Relaxed structures from a DFT study of Ta on Ga's site in Ga2O3 (C2/m)

They can include metastable forms and reference structures, such as a clean host or a free molecule. Learned potentials proposed many of the starting structures, and made any amorphous part.

A periodic cell (Ga67O102Ta, charge +1, net moment 1 μB), relaxed in r2SCAN:
170
Lattice="-3.3555 -4.5596 -11.2827 -1.3864 -12.1589 5.6413 -10.8701 6.0794 -5.6413" pbc="T T T"
Ga -13.521 1.518 -15.257
O -13.051 -4.562 -13.486
O -13.062 -1.518 -13.488
O -13.04 1.529 -13.485
Ga -10.193 -0.022 -12.951
Ga -10.185 -3.05 -12.947
O -9.188 -4.566 -12.655
O -9.191 -1.532 -12.659
Ga -13.41 -6.079 -12.328
Ga -13.397 -3.042 -12.331
Ga -13.395 0.006 -12.33
O -11.514 -6.084 -11.635
O -5.389 -4.565 -11.637
O -11.52 -3.041 -11.642
O -11.52 -0.002 -11.639
O -13.575 -7.601 -10.923
O -7.44 -6.082 -10.936
O -13.573 -4.563 -10.925
O -7.447 -3.051 -10.924
O -13.577 -1.519 -10.928
Ga -11.69 -10.65 -10.247
Ga -11.686 -7.598 -10.25
Ga -5.551 -6.08 -10.241
Ga -11.691 -4.549 -10.243
Ga -5.556 -3.05 -10.231
Ga -11.691 -1.515 -10.234
Ga -11.692 1.52 -10.227
O -9.768 -7.6 -9.863
O -3.646 -6.081 -9.901
O -9.784 -4.542 -9.91
O -9.783 -1.513 -9.909
O -9.778 1.52 -9.914
Ga -8.788 -9.144 -9.672
Ga -8.788 -6.055 -9.673
Ga -8.784 -3.025 -9.623
Ga -8.79 0 -9.615
O -12.044 -12.165 -9.084
O -12.036 -9.119 -9.091
O -5.93 -7.6 -9.076
O -12.039 -6.08 -9.089
O -5.918 -4.569 -9.073
O -12.05 -3.034 -9.08
O -5.914 -1.531 -9.074
O -12.046 0.005 -9.075
O -12.028 3.046 -9.075
O -8.316 -12.202 -7.851
O -8.351 -9.211 -7.867
O -8.352 -5.987 -7.867
O -8.317 -2.996 -7.849
O -8.312 0.02 -7.847
Ga -5.444 -13.68 -7.301
Ga -5.441 -10.647 -7.303
Ga -11.641 -9.167 -7.319
Ga -5.369 -7.598 -7.334
Ga -11.642 -6.032 -7.318
Ga -5.444 -4.553 -7.303
Ga -11.588 -3.018 -7.306
Ga -5.451 -1.52 -7.301
Ga -11.575 0.011 -7.303
Ga -11.568 3.046 -7.299
O -4.449 -12.162 -7.014
O -10.596 -10.649 -7.026
O -4.439 -9.131 -7.009
O -10.632 -7.599 -7.027
O -4.438 -6.065 -7.011
O -10.6 -4.548 -7.024
O -4.453 -3.036 -7.013
O -10.584 -1.508 -7.016
O -10.576 1.527 -7.017
O -10.571 4.564 -7.024
Ga -8.667 -13.717 -6.687
Ga -8.684 -10.739 -6.668
Ta -8.684 -7.599 -6.723
Ga -8.69 -4.459 -6.668
Ga -2.551 -3.036 -6.682
Ga -8.675 -1.482 -6.684
Ga -8.669 1.531 -6.684
O -6.777 -13.688 -5.994
O -6.776 -10.644 -5.993
O -12.914 -9.115 -5.987
O -6.766 -7.598 -6.048
O -12.917 -6.079 -5.987
O -6.779 -4.556 -5.993
O -6.782 -1.513 -5.994
O -6.781 1.522 -5.994
O -8.836 -12.186 -5.277
O -8.84 -9.188 -5.293
O -8.843 -6.009 -5.293
O -2.704 -4.555 -5.283
O -8.841 -3.011 -5.276
O -2.707 -1.519 -5.28
O -8.838 0.01 -5.282
O -8.833 3.044 -5.289
Ga -6.936 -12.184 -4.587
Ga -6.923 -9.17 -4.561
Ga -13.076 -7.595 -4.583
Ga -6.925 -6.033 -4.563
Ga -6.941 -3.018 -4.591
Ga -6.948 0.006 -4.589
Ga -6.945 3.035 -4.596
O -5.033 -15.203 -4.259
O -5.031 -12.164 -4.259
O -5.028 -9.126 -4.269
O -11.141 -7.593 -4.297
O -5.031 -6.082 -4.273
O -11.167 -4.547 -4.27
O -5.037 -3.041 -4.261
O -11.171 -1.51 -4.262
O -5.04 -0.003 -4.264
O -11.165 1.526 -4.258
Ga -4.038 -13.685 -3.973
Ga -4.032 -10.648 -3.975
Ga -10.18 -9.126 -3.964
Ga -4.034 -7.603 -3.981
Ga -10.182 -6.06 -3.962
Ga -4.037 -4.558 -3.982
Ga -10.18 -3.025 -3.968
Ga -4.045 -1.52 -3.98
Ga -10.172 0.005 -3.974
Ga -10.161 3.04 -3.981
O -7.297 -7.6 -3.477
O -7.302 -10.661 -3.425
O -7.303 -4.539 -3.428
O -7.302 -1.514 -3.433
O -7.305 1.52 -3.434
O -3.563 -13.679 -2.199
O -3.564 -10.645 -2.201
O -9.689 -9.111 -2.207
O -3.572 -7.604 -2.209
O -9.688 -6.073 -2.204
O -3.57 -4.564 -2.211
O -9.698 -3.038 -2.201
O -3.564 -1.526 -2.211
O -3.564 1.501 -2.209
Ga -6.838 -7.599 -1.682
Ga -6.827 -4.554 -1.656
Ga -6.83 -1.521 -1.664
Ga -6.832 -10.643 -1.649
O -5.84 -12.162 -1.373
O -5.841 -9.117 -1.398
O -5.84 -6.082 -1.397
O -11.961 -4.559 -1.376
O -5.834 -3.038 -1.357
Ga -3.925 -6.087 -1.058
Ga -3.917 -3.044 -1.062
Ga -3.92 -0.011 -1.055
Ga -3.939 -12.161 -1.039
Ga -3.93 -9.121 -1.047
Ga -10.053 -7.594 -1.044
Ga -10.055 -4.554 -1.042
O -2.045 -9.114 -0.354
O -8.164 -7.598 -0.369
O -2.04 -6.075 -0.357
O -8.159 -4.556 -0.352
O -2.035 -3.04 -0.356
O -4.089 -4.561 0.343
O -4.098 -10.638 0.358
O -4.097 -7.597 0.353
O -10.22 -6.079 0.356
Ga -2.21 -7.595 1.05
Ga -2.199 -4.563 1.04
Ga -2.212 -10.628 1.055
O -6.424 -9.13 1.367
O -6.427 -6.097 1.364
Ga -5.431 -10.646 1.663
Ga -5.43 -7.616 1.657
O -2.544 -12.156 2.208
O -2.562 -9.113 2.209
O -2.567 -6.072 2.209
Ga -2.086 -12.156 3.984
